Relaxed structures: P4/nmm Bi2OS2(001) on C2/m As2Te3(100)

5 cells of Bi2OS2(001) on 2 of As2Te3(100), with [100] along [010]; the film is strained by +1.8% and +1.5% in the plane and −1.1% along its normal. The learned potential PET-MAD placed the film on the substrate, for up to three pairs of terminations. DFT then relaxed up to 6 Å on each side of the interface, with the rest of the substrate held and the rest of the film rigid, and the same atoms of each slab alone.

The interface (32 As, 40 Bi, 20 O, 40 S and 48 Te atoms), relaxed in r2SCAN+rVV10:
180
Lattice="4.0217 0 0 0 20.045 0 0 0 69.12" pbc="T T F"
Te 2.009 5.13 6.753
Te 2.009 15.152 6.753
As 4.021 6.503 7.952
As 4.021 16.526 7.952
Te 4.013 1.828 8.166
Te 4.013 11.85 8.166
As 2.002 3.485 9.292
As 2.002 13.507 9.292
Te 2.004 8.779 9.6
Te 2.004 18.802 9.6
Te 4.019 5.363 10.317
Te 4.019 15.385 10.317
As 4.012 0.605 10.628
As 4.012 10.628 10.628
Te 2.004 2.265 11.747
Te 2.004 12.288 11.747
As 2.011 7.554 11.923
As 2.011 17.576 11.923
Te 0 8.959 13.13
Te 0 18.982 13.13
Te 0 4.615 14.121
Te 0 14.637 14.121
As 2.011 6.02 15.329
As 2.011 16.042 15.329
Te 2.011 1.298 15.504
Te 2.011 11.32 15.504
As 0 2.949 16.613
As 0 12.971 16.613
Te 0 8.182 16.883
Te 0 18.204 16.883
Te 2.011 4.8 17.671
Te 2.011 14.823 17.671
As 2.011 0.011 17.941
As 2.011 10.034 17.941
Te 0 1.662 19.05
Te 0 11.685 19.05
As 0 6.962 19.225
As 0 16.985 19.225
Te 2.011 8.367 20.433
Te 2.011 18.39 20.433
Te 2.011 4.023 21.424
Te 2.011 14.046 21.424
As 0 5.428 22.631
As 0 15.45 22.631
Te 0 0.706 22.807
Te 0 10.728 22.807
As 2.011 2.357 23.916
As 2.011 12.379 23.916
Te 2.011 7.59 24.186
Te 2.011 17.612 24.186
Te 0 4.208 24.974
Te 0 14.231 24.974
As 0 9.442 25.243
As 0 19.464 25.243
Te 2.011 1.07 26.352
Te 2.011 11.093 26.352
As 2.011 6.37 26.528
As 2.011 16.393 26.528
Te 0 7.775 27.735
Te 0 17.798 27.735
Te 0 3.431 28.727
Te 0 13.454 28.727
As 2.01 4.828 29.949
As 2.011 14.845 29.949
Te 2.01 0.129 30.131
Te 2.01 10.184 30.057
As 0 11.801 31.215
As 0 1.778 31.252
Te 0.005 7.04 31.447
Te 4.019 17.063 31.493
Te 2.011 3.614 32.286
Te 2.009 13.614 32.275
As 2.013 8.904 32.49
As 2.006 18.91 32.548
Te 4.019 0.508 33.693
Te 0.002 10.513 33.661
As 0.015 5.857 33.786
As 4.019 15.858 33.823
Te 2.023 7.291 34.924
Te 2.006 17.238 35.03
S 3.968 1.73 37.927
S 3.963 9.725 37.911
S 3.969 13.758 37.868
S 3.962 5.735 38.034
S 3.967 17.767 38.106
Bi 1.75 11.738 38.224
Bi 1.753 3.733 38.27
Bi 1.759 7.739 38.342
Bi 1.764 15.737 38.291
Bi 1.758 19.776 38.273
S 1.811 11.747 40.709
S 1.82 3.718 40.751
S 1.808 7.752 40.829
S 1.817 15.724 40.788
S 1.824 19.792 40.758
Bi 3.829 1.725 42.078
Bi 3.829 5.734 42.078
Bi 3.829 9.743 42.078
Bi 3.829 13.752 42.078
Bi 3.829 17.761 42.078
O 1.82 1.724 43.312
O 3.831 3.729 43.314
O 1.82 5.733 43.312
O 3.831 7.738 43.314
O 1.82 9.742 43.312
O 3.831 11.747 43.314
O 1.82 13.751 43.312
O 3.831 15.756 43.314
O 1.82 17.76 43.312
O 3.831 19.765 43.314
Bi 1.818 3.73 44.544
Bi 1.818 7.739 44.544
Bi 1.818 11.748 44.544
Bi 1.818 15.757 44.544
Bi 1.818 19.766 44.544
S 3.833 1.724 45.875
S 3.833 5.733 45.875
S 3.833 9.742 45.875
S 3.833 13.751 45.875
S 3.833 17.76 45.875
Bi 3.837 1.722 48.376
Bi 3.837 5.731 48.376
Bi 3.837 9.74 48.376
Bi 3.837 13.749 48.376
Bi 3.837 17.758 48.376
S 1.819 3.731 48.694
S 1.819 7.74 48.694
S 1.819 11.749 48.694
S 1.819 15.758 48.694
S 1.819 19.767 48.694
S 3.829 1.722 51.707
S 3.829 5.731 51.707
S 3.829 9.74 51.707
S 3.829 13.749 51.707
S 3.829 17.758 51.707
Bi 1.823 3.724 52.023
Bi 1.823 7.733 52.023
Bi 1.823 11.742 52.023
Bi 1.823 15.751 52.023
Bi 1.823 19.76 52.023
S 1.821 3.728 54.52
S 1.821 7.737 54.52
S 1.821 11.746 54.52
S 1.821 15.755 54.52
S 1.821 19.764 54.52
Bi 3.829 1.725 55.848
Bi 3.829 5.734 55.848
Bi 3.829 9.743 55.848
Bi 3.829 13.752 55.848
Bi 3.829 17.761 55.848
O 1.82 1.724 57.081
O 3.831 3.729 57.084
O 1.82 5.733 57.081
O 3.831 7.738 57.084
O 1.82 9.742 57.081
O 3.831 11.747 57.084
O 1.82 13.751 57.081
O 3.831 15.756 57.084
O 1.82 17.76 57.081
O 3.831 19.765 57.084
Bi 1.818 3.73 58.314
Bi 1.818 7.739 58.314
Bi 1.818 11.748 58.314
Bi 1.818 15.757 58.314
Bi 1.818 19.766 58.314
S 3.831 1.724 59.616
S 3.831 5.733 59.616
S 3.831 9.742 59.616
S 3.831 13.751 59.616
S 3.831 17.76 59.616
Bi 3.823 1.718 62.094
Bi 3.823 5.727 62.094
Bi 3.823 9.736 62.094
Bi 3.823 13.745 62.094
Bi 3.823 17.754 62.094
S 1.822 3.749 62.36
S 1.822 7.758 62.36
S 1.822 11.767 62.36
S 1.822 15.776 62.36
S 1.822 19.785 62.36

The strained slab of P4/nmm Bi2OS2(001) alone (40 Bi, 20 O and 40 S atoms), relaxed in r2SCAN+rVV10:
100
Lattice="4.0217 0 0 0 20.045 0 0 0 38.4" pbc="T T F"
S 3.942 1.73 7.025
S 3.943 5.741 7.022
S 3.945 9.746 7.023
S 3.943 13.757 7.021
S 3.943 17.767 7.025
Bi 1.742 3.738 7.309
Bi 1.743 7.743 7.31
Bi 1.743 11.753 7.307
Bi 1.742 15.763 7.308
Bi 1.741 19.773 7.311
S 1.813 3.732 9.789
S 1.812 7.743 9.791
S 1.813 11.75 9.788
S 1.812 15.76 9.788
S 1.812 19.769 9.79
Bi 3.822 1.727 11.097
Bi 3.822 5.736 11.097
Bi 3.822 9.745 11.097
Bi 3.822 13.754 11.097
Bi 3.822 17.763 11.097
O 1.813 1.727 12.33
O 3.824 3.732 12.332
O 1.813 5.736 12.33
O 3.824 7.741 12.332
O 1.813 9.745 12.33
O 3.824 11.75 12.332
O 1.813 13.754 12.33
O 3.824 15.759 12.332
O 1.813 17.763 12.33
O 3.824 19.768 12.332
Bi 1.812 3.732 13.563
Bi 1.812 7.741 13.563
Bi 1.812 11.75 13.563
Bi 1.812 15.759 13.563
Bi 1.812 19.768 13.563
S 3.826 1.726 14.893
S 3.826 5.736 14.893
S 3.826 9.744 14.893
S 3.826 13.753 14.893
S 3.826 17.762 14.893
Bi 3.83 1.724 17.394
Bi 3.83 5.733 17.394
Bi 3.83 9.742 17.394
Bi 3.83 13.751 17.394
Bi 3.83 17.76 17.394
S 1.813 3.734 17.712
S 1.813 7.743 17.712
S 1.813 11.752 17.712
S 1.813 15.761 17.712
S 1.813 19.77 17.712
S 3.822 1.725 20.726
S 3.822 5.734 20.726
S 3.822 9.743 20.726
S 3.822 13.752 20.726
S 3.822 17.761 20.726
Bi 1.816 3.727 21.042
Bi 1.816 7.736 21.042
Bi 1.816 11.745 21.042
Bi 1.816 15.754 21.042
Bi 1.816 19.763 21.042
S 1.814 3.73 23.539
S 1.814 7.739 23.539
S 1.814 11.748 23.539
S 1.814 15.757 23.539
S 1.814 19.766 23.539
Bi 3.822 1.727 24.866
Bi 3.822 5.736 24.866
Bi 3.822 9.745 24.866
Bi 3.822 13.754 24.866
Bi 3.822 17.763 24.866
O 1.813 1.727 26.1
O 3.824 3.732 26.102
O 1.813 5.736 26.1
O 3.824 7.741 26.102
O 1.813 9.745 26.1
O 3.824 11.75 26.102
O 1.813 13.754 26.1
O 3.824 15.759 26.102
O 1.813 17.763 26.1
O 3.824 19.768 26.102
Bi 1.812 3.732 27.332
Bi 1.812 7.741 27.332
Bi 1.812 11.75 27.332
Bi 1.812 15.759 27.332
Bi 1.812 19.768 27.332
S 3.824 1.727 28.634
S 3.824 5.736 28.634
S 3.824 9.745 28.634
S 3.824 13.754 28.634
S 3.824 17.763 28.634
Bi 3.816 1.721 31.112
Bi 3.816 5.73 31.112
Bi 3.816 9.739 31.112
Bi 3.816 13.748 31.112
Bi 3.816 17.757 31.112
S 1.815 3.752 31.379
S 1.815 7.761 31.379
S 1.815 11.77 31.379
S 1.815 15.779 31.379
S 1.815 19.788 31.379
